Relaxed structures: Pm-3m RbAu(110) on R-3c Al2O3(0001)

4 cells of RbAu(110) on 5 of Al2O3(0001), with [001] along [10-10]; the film is strained by +3.7% and +1.6% in the plane and −1.1% along its normal. The learned potential PET-MAD placed the film on the substrate, for up to three pairs of terminations. DFT then relaxed up to 6 Å on each side of the interface, with the rest of the substrate held and the rest of the film rigid, and the same atoms of each slab alone.

The interface (80 Al, 32 Au, 120 O and 32 Rb atoms), relaxed in r2SCAN+rVV10:
264
Lattice="0 8.2256 0 -11.8726 -4.1128 0 0 0 51.2" pbc="T T F"
Al -7.123 -1.37 6.687
Al -9.498 2.742 6.687
Al -4.748 2.742 6.687
Al 0.001 2.742 6.687
Al -2.374 6.855 6.687
O -11.069 -2.845 6.88
O -8.802 -1.332 6.879
O -4.053 -1.332 6.879
O -10.998 0.062 6.88
O -6.249 0.062 6.88
O -1.5 0.062 6.88
O -8.694 1.268 6.88
O -3.945 1.268 6.88
O -11.176 2.781 6.879
O -6.427 2.781 6.879
O -1.678 2.781 6.879
O -8.623 4.175 6.88
O -3.874 4.175 6.88
O -6.32 5.381 6.88
O -1.571 5.381 6.88
Al -9.498 -2.743 7.762
Al -7.123 1.37 7.762
Al -2.374 1.37 7.762
Al -4.749 5.483 7.762
Al 0 5.483 7.762
Al -9.498 0 8.026
Al -4.749 0 8.026
Al 0 0 8.026
Al -7.123 4.112 8.026
Al -2.374 4.112 8.026
O -8.02 -2.742 9.028
O -10.239 -1.463 9.026
O -5.489 -1.463 9.026
O -7.861 0.089 9.027
O -3.112 0.089 9.027
O -10.395 1.371 9.028
O -5.646 1.371 9.028
O -0.896 1.371 9.028
O -7.864 2.649 9.026
O -3.115 2.649 9.026
O -10.235 4.202 9.027
O -5.486 4.202 9.027
O -0.737 4.202 9.027
O -3.271 5.484 9.028
O -0.74 6.762 9.026
Al -7.123 -1.372 9.901
Al -9.498 2.741 9.901
Al -4.749 2.741 9.901
Al 0 2.741 9.901
Al -2.374 6.854 9.901
Al -9.498 -2.742 10.358
Al -7.124 1.371 10.358
Al -2.375 1.371 10.358
Al -4.749 5.484 10.358
Al 0 5.484 10.358
O -11.145 -2.631 11.204
O -8.578 -1.371 11.204
O -11.145 -0.111 11.204
O -6.396 -0.111 11.204
O -1.647 -0.111 11.204
O -8.771 1.482 11.204
O -4.022 1.482 11.204
O -10.953 2.742 11.204
O -6.203 2.742 11.204
O -1.454 2.742 11.204
O -8.771 4.001 11.204
O -4.022 4.001 11.204
O -6.396 5.595 11.204
O -1.647 5.595 11.204
O -3.829 6.855 11.204
Al -9.498 0 12.042
Al -4.749 0 12.042
Al 0 0 12.042
Al -7.124 4.113 12.042
Al -2.374 4.113 12.042
Al -7.124 -1.371 12.524
Al -9.498 2.742 12.524
Al -4.749 2.742 12.524
Al 0 2.742 12.524
Al -2.374 6.855 12.524
O -10.225 -1.259 13.362
O -5.476 -1.259 13.362
O -8.044 0 13.362
O -3.295 0 13.362
O -10.225 1.26 13.362
O -5.476 1.26 13.362
O -0.727 1.259 13.362
O -7.851 2.853 13.362
O -3.102 2.853 13.362
O -10.418 4.113 13.362
O -5.669 4.113 13.362
O -0.92 4.113 13.362
O -7.851 5.372 13.362
O -3.102 5.372 13.362
O -0.727 6.966 13.362
Al -9.498 -2.742 14.2
Al -7.124 1.371 14.2
Al -2.374 1.371 14.2
Al -4.749 5.484 14.2
Al 0 5.484 14.2
Al -9.498 0 14.683
Al -4.749 0 14.683
Al 0 0 14.683
Al -7.124 4.113 14.683
Al -2.374 4.113 14.683
O -10.953 -2.742 15.521
O -8.771 -1.482 15.521
O -11.145 0.111 15.521
O -6.396 0.111 15.521
O -1.647 0.111 15.521
O -8.578 1.371 15.521
O -3.829 1.371 15.521
O -11.145 2.631 15.521
O -6.396 2.63 15.521
O -1.647 2.631 15.521
O -8.771 4.224 15.521
O -4.022 4.224 15.521
O -6.203 5.484 15.521
O -1.454 5.484 15.521
O -4.022 6.743 15.521
Al -7.124 -1.371 16.359
Al -9.498 2.742 16.359
Al -4.749 2.742 16.359
Al 0 2.742 16.359
Al -2.374 6.855 16.359
Al -9.498 -2.742 16.842
Al -7.124 1.371 16.842
Al -2.374 1.371 16.842
Al -4.749 5.484 16.842
Al 0 5.484 16.842
O -7.851 -2.631 17.68
O -10.418 -1.371 17.68
O -5.669 -1.371 17.68
O -7.851 -0.111 17.68
O -3.102 -0.111 17.68
O -10.225 1.482 17.68
O -5.476 1.482 17.68
O -0.727 1.482 17.68
O -8.044 2.742 17.68
O -3.295 2.742 17.68
O -10.225 4.001 17.68
O -5.476 4.001 17.68
O -0.727 4.001 17.68
O -3.102 5.595 17.68
O -0.92 6.855 17.68
Al -9.464 0.003 18.544
Al -4.773 -0.024 18.543
Al -7.136 4.138 18.538
Al -0.017 8.199 18.539
Al -2.36 4.141 18.571
Al -11.862 -1.375 18.874
Al -4.744 2.741 18.871
Al -7.133 -1.374 19.03
Al -9.493 2.744 19.026
Al -2.385 6.866 19.035
O -8.786 -1.273 19.844
O -6.211 0.002 19.845
O -8.773 1.25 19.835
O -11.16 2.854 19.842
O -8.567 4.126 19.832
O -6.373 5.383 19.844
O -11.15 -2.75 19.925
O -4.044 -1.26 19.87
O -11.044 -0.055 19.93
O -1.472 0.011 19.854
O -4.021 1.367 19.927
O -6.277 2.809 19.904
O -1.526 2.815 19.933
O -3.873 4.055 19.912
O -1.666 5.375 19.858
Al -9.453 -2.74 20.919
Al -7.146 1.333 20.899
Al -4.787 5.535 20.927
Al -0.006 5.53 20.91
Al -2.364 1.321 20.976
Al -4.788 -0.052 21.177
Al -9.475 0.011 21.175
Al -11.862 4.073 21.162
Al -7.138 4.143 21.152
Al -2.38 4.168 21.238
Al -4.751 2.725 21.403
Al -0.012 2.746 21.401
O -7.82 2.699 21.927
O -10.243 -1.403 22.009
O -7.913 0.078 22.004
O -3.199 0.057 22.037
O -5.61 1.327 21.974
O -0.83 1.321 22.002
O -10.336 1.371 21.994
O -3.112 2.709 21.988
O -10.262 4.16 21.987
O -5.527 4.185 21.958
O -0.77 4.204 21.995
O -7.978 5.45 22.015
O -3.253 5.496 22.046
O -0.728 6.814 22.04
O -5.527 -1.408 22.11
Al -7.207 -1.36 22.648
Al -9.407 2.744 22.58
Al -2.358 6.881 22.642
Rb -11.192 -2.952 24.357
Rb -11.538 0.628 24.385
Rb -4.843 4.785 24.447
Rb -4.863 0.868 24.482
Au -7.945 -1.282 25.033
Au -9.193 2.764 25.062
Au -2.471 6.939 25.134
Au -2.255 2.77 25.446
Au -9.89 -1.194 27.124
Au -4.12 -1.283 27.399
Au -4.314 2.823 27.447
Rb -7.242 4.801 27.546
Rb -7.184 0.832 27.57
Au -10.212 2.762 27.608
Rb -1.193 0.724 27.674
Rb -1.28 4.876 27.694
Rb -10.177 -3.363 30.357
Au -7.209 -1.306 30.357
Rb -10.177 0.75 30.357
Rb -4.241 0.75 30.357
Au -7.209 2.807 30.357
Au -1.273 2.807 30.357
Rb -4.241 4.863 30.357
Au -1.273 6.919 30.357
Au -10.177 -1.306 33.188
Au -4.241 -1.306 33.188
Rb -7.209 0.75 33.188
Rb -1.273 0.75 33.188
Au -10.177 2.806 33.188
Au -4.241 2.806 33.188
Rb -7.209 4.863 33.188
Rb -1.273 4.863 33.188
Rb -10.177 -3.363 36.018
Au -7.209 -1.306 36.018
Rb -10.177 0.75 36.018
Rb -4.241 0.75 36.018
Au -7.209 2.807 36.018
Au -1.273 2.807 36.018
Rb -4.241 4.863 36.018
Au -1.273 6.919 36.018
Au -10.177 -1.306 38.849
Au -4.241 -1.306 38.849
Rb -7.209 0.75 38.849
Rb -1.273 0.75 38.849
Au -10.177 2.806 38.849
Au -4.241 2.806 38.849
Rb -7.209 4.863 38.849
Rb -1.273 4.863 38.849
Rb -10.172 -3.363 41.651
Au -7.212 -1.308 41.691
Rb -10.172 0.75 41.651
Rb -4.236 0.75 41.651
Au -7.212 2.805 41.691
Au -1.276 2.805 41.691
Rb -4.236 4.862 41.651
Au -1.276 6.918 41.691
Au -10.181 -1.306 44.369
Au -4.244 -1.306 44.369
Au -10.181 2.807 44.369
Au -4.244 2.807 44.369
Rb -7.209 0.748 44.519
Rb -1.272 0.748 44.519
Rb -7.209 4.861 44.519
Rb -1.272 4.861 44.519

The strained slab of Pm-3m RbAu(110) alone (32 Au and 32 Rb atoms), relaxed in r2SCAN+rVV10:
64
Lattice="0 8.2256 0 -11.8726 -4.1128 0 0 0 33.6" pbc="T T F"
Rb -10.148 -3.366 6.883
Rb -10.148 0.747 6.883
Rb -4.212 0.747 6.883
Rb -4.212 4.86 6.883
Au -7.184 -1.307 7.032
Au -7.184 2.806 7.032
Au -1.247 2.806 7.032
Au -1.247 6.919 7.032
Au -10.15 -1.307 9.713
Au -4.213 -1.307 9.713
Au -10.15 2.806 9.713
Au -4.213 2.806 9.713
Rb -7.181 0.747 9.752
Rb -1.244 0.747 9.752
Rb -7.181 4.86 9.752
Rb -1.244 4.86 9.752
Rb -10.149 -3.363 12.555
Au -7.181 -1.307 12.555
Rb -10.149 0.75 12.555
Rb -4.213 0.75 12.555
Au -7.181 2.806 12.555
Au -1.244 2.806 12.555
Rb -4.213 4.862 12.555
Au -1.244 6.919 12.555
Au -10.149 -1.307 15.385
Au -4.213 -1.307 15.385
Rb -7.181 0.75 15.385
Rb -1.244 0.75 15.385
Au -10.149 2.806 15.385
Au -4.213 2.806 15.385
Rb -7.181 4.862 15.385
Rb -1.244 4.862 15.385
Rb -10.149 -3.363 18.216
Au -7.181 -1.307 18.216
Rb -10.149 0.75 18.216
Rb -4.213 0.75 18.216
Au -7.181 2.806 18.216
Au -1.244 2.806 18.216
Rb -4.213 4.862 18.216
Au -1.244 6.919 18.216
Au -10.149 -1.307 21.047
Au -4.213 -1.307 21.047
Rb -7.181 0.75 21.047
Rb -1.244 0.75 21.047
Au -10.149 2.806 21.047
Au -4.213 2.806 21.047
Rb -7.181 4.862 21.047
Rb -1.244 4.862 21.047
Rb -10.144 -3.364 23.849
Rb -10.144 0.749 23.849
Rb -4.208 0.749 23.849
Rb -4.208 4.862 23.849
Au -7.184 -1.308 23.889
Au -7.184 2.805 23.889
Au -1.247 2.805 23.889
Au -1.247 6.917 23.889
Au -10.152 -1.306 26.566
Au -4.216 -1.306 26.566
Au -10.152 2.807 26.566
Au -4.216 2.807 26.566
Rb -7.18 0.747 26.717
Rb -1.244 0.747 26.717
Rb -7.18 4.86 26.717
Rb -1.244 4.86 26.717
